Relaxed structures from a DFT study of MeOH adsorbed on a free sheet of graphene

They can include metastable forms and reference structures, such as a clean host or a free molecule. Learned potentials proposed many of the starting structures, and made any amorphous part.

A slab (C51H4O), relaxed in r2SCAN+rVV10 with the first atom held:
56
Lattice="12.2736 0 0 -6.1368 10.6293 0 0 0 17" pbc="T T F"
C 0 0 5.001
C 2.455 0 5.001
C 4.909 0 4.999
C 7.364 0 4.997
C 9.819 0 4.999
C 0 1.417 4.998
C 2.455 1.417 4.997
C 4.91 1.417 4.999
C 7.364 1.417 5
C 9.819 1.417 5
C -1.228 2.126 4.997
C 1.227 2.125 4.994
C 3.682 2.126 4.997
C 6.137 2.126 5
C 8.591 2.126 5
C -1.228 3.543 4.994
C 1.228 3.542 4.986
C 3.683 3.543 4.993
C 6.137 3.543 5
C 8.591 3.543 5
C -2.455 4.252 4.997
C -0.001 4.251 4.985
C 2.455 4.252 4.984
C 4.91 4.252 4.996
C 7.364 4.252 5.001
C -2.455 5.669 4.997
C 0 5.67 4.981
C 2.455 5.669 4.979
C 4.91 5.669 4.996
C 7.364 5.669 5.002
C -3.682 6.378 5.001
C -1.228 6.378 4.991
C 1.227 6.378 4.974
C 3.683 6.378 4.99
C 6.137 6.378 5.001
C -3.682 7.795 5.002
C -1.227 7.795 4.994
C 1.227 7.795 4.981
C 3.682 7.795 4.993
C 6.137 7.795 5.002
C -4.91 8.504 5.003
C -2.455 8.504 5
C 0 8.504 4.989
C 2.455 8.504 4.989
C 4.909 8.504 4.999
C -4.909 9.921 5.002
C -2.455 9.921 5
C 0 9.921 4.996
C 2.455 9.921 4.996
C 4.909 9.921 5
H 1.116 4.856 7.316
H 2.2 6.893 7.815
H 0.424 7.003 7.914
O 1.218 5.093 8.242
C 1.31 6.506 8.326
H 1.385 6.754 9.384

A slab (C51H4O), relaxed in r2SCAN+rVV10 with the first atom held:
56
Lattice="12.2736 0 0 -6.1368 10.6293 0 0 0 17" pbc="T T F"
C 0 0 5.001
C 2.455 0.001 5.018
C 4.909 0.001 5.027
C 7.364 0.001 5.025
C 9.819 0 5.012
C 0 1.417 4.998
C 2.455 1.418 5.018
C 4.909 1.418 5.027
C 7.364 1.418 5.024
C 9.818 1.417 5.009
C -1.228 2.126 4.999
C 1.227 2.127 5.009
C 3.682 2.127 5.025
C 6.137 2.127 5.027
C 8.591 2.127 5.018
C -1.228 3.545 5.006
C 1.228 3.544 5.014
C 3.682 3.544 5.026
C 6.137 3.544 5.027
C 8.591 3.544 5.019
C -2.456 4.253 5.016
C 0 4.253 5.012
C 2.455 4.253 5.023
C 4.909 4.252 5.027
C 7.364 4.252 5.025
C -2.455 5.67 5.021
C 0 5.67 5.02
C 2.455 5.67 5.025
C 4.909 5.669 5.026
C 7.364 5.67 5.025
C -3.683 6.378 5.024
C -1.228 6.378 5.022
C 1.227 6.378 5.024
C 3.682 6.378 5.025
C 6.137 6.378 5.024
C -3.682 7.795 5.023
C -1.228 7.796 5.025
C 1.227 7.795 5.026
C 3.682 7.795 5.022
C 6.137 7.795 5.02
C -4.91 8.504 5.018
C -2.455 8.504 5.024
C 0 8.504 5.026
C 2.454 8.504 5.023
C 4.909 8.504 5.017
C -4.91 9.921 5.012
C -2.455 9.921 5.024
C 0 9.921 5.027
C 2.454 9.921 5.021
C 4.909 9.921 5.008
H -0.719 2.902 7.349
H 10.956 0.71 7.844
H 0.447 0.936 7.967
O -0.697 2.663 8.28
C -0.523 1.257 8.366
H -0.565 0.998 9.423

A slab (C51H4O), relaxed in r2SCAN+rVV10 with the first atom held:
56
Lattice="12.2736 0 0 -6.1368 10.6293 0 0 0 17" pbc="T T F"
C 0 0 5.001
C 2.456 0 5.019
C 4.911 0 5.027
C 7.366 0 5.02
C 9.82 0 5.003
C 0 1.417 4.998
C 2.456 1.417 5.02
C 4.911 1.417 5.027
C 7.366 1.417 5.02
C 9.82 1.416 4.999
C -1.227 2.125 4.993
C 1.227 2.125 5.012
C 3.683 2.126 5.026
C 6.138 2.126 5.026
C 8.593 2.125 5.012
C -1.226 3.542 5.002
C 1.228 3.543 5.016
C 3.683 3.543 5.027
C 6.138 3.543 5.027
C 8.593 3.542 5.016
C -2.454 4.251 5.012
C 0.001 4.252 5.012
C 2.456 4.252 5.024
C 4.911 4.252 5.028
C 7.365 4.252 5.024
C -2.454 5.669 5.02
C 0.001 5.669 5.02
C 2.456 5.669 5.025
C 4.91 5.669 5.026
C 7.365 5.669 5.024
C -3.681 6.378 5.023
C -1.226 6.378 5.022
C 1.228 6.378 5.024
C 3.683 6.378 5.025
C 6.138 6.378 5.024
C -3.681 7.795 5.023
C -1.226 7.795 5.025
C 1.229 7.795 5.024
C 3.683 7.795 5.02
C 6.138 7.795 5.019
C -4.909 8.503 5.019
C -2.454 8.503 5.025
C 0.001 8.504 5.025
C 2.456 8.504 5.02
C 4.91 8.504 5.014
C -4.909 9.921 5.013
C -2.454 9.921 5.024
C 0.002 9.921 5.025
C 2.457 9.921 5.014
C 4.91 9.921 5.003
H -0.33 2.663 7.822
H 10.175 2.666 7.934
O 10.981 0.81 8.001
H 11.79 0.38 8.286
C -1.192 2.193 8.311
H -1.129 2.368 9.39

A slab (C51H4O), relaxed in r2SCAN+rVV10 with the first atom held:
56
Lattice="12.2736 0 0 -6.1368 10.6293 0 0 0 17" pbc="T T F"
C 0 0 5.001
C 2.455 -0.001 5.003
C 4.91 -0.001 4.995
C 7.365 -0.001 4.985
C 9.82 0 4.978
C 0 1.417 4.996
C 2.455 1.417 5.001
C 4.91 1.416 4.996
C 7.365 1.416 4.988
C 9.82 1.416 4.983
C -1.227 2.125 4.989
C 1.227 2.125 4.999
C 3.682 2.125 4.998
C 6.137 2.125 4.993
C 8.593 2.125 4.987
C -1.227 3.541 4.992
C 1.228 3.542 4.996
C 3.683 3.542 4.997
C 6.138 3.542 4.995
C 8.593 3.542 4.992
C -2.454 4.25 4.992
C 0 4.25 4.994
C 2.455 4.251 4.996
C 4.91 4.251 4.997
C 7.365 4.251 4.995
C -2.454 5.668 4.995
C 0 5.668 4.993
C 2.455 5.668 4.994
C 4.91 5.668 4.997
C 7.365 5.668 4.998
C -3.681 6.377 4.998
C -1.227 6.377 4.994
C 1.228 6.377 4.992
C 3.682 6.377 4.995
C 6.137 6.377 4.999
C -3.681 7.794 5.001
C -1.227 7.794 4.994
C 1.228 7.794 4.989
C 3.683 7.794 4.992
C 6.137 7.794 5.001
C -4.909 8.503 5.003
C -2.454 8.502 4.998
C 0 8.502 4.991
C 2.455 8.503 4.986
C 4.91 8.504 4.995
C -4.909 9.92 5.005
C -2.454 9.92 5
C 0.001 9.92 4.99
C 2.456 9.92 4.979
C 4.91 9.921 4.99
H 3.697 9.526 7.773
H 8.892 0.387 7.946
O 10.893 0.69 8.006
H 11.691 0.221 8.263
C 3.641 10.487 8.297
H 3.535 10.304 9.371
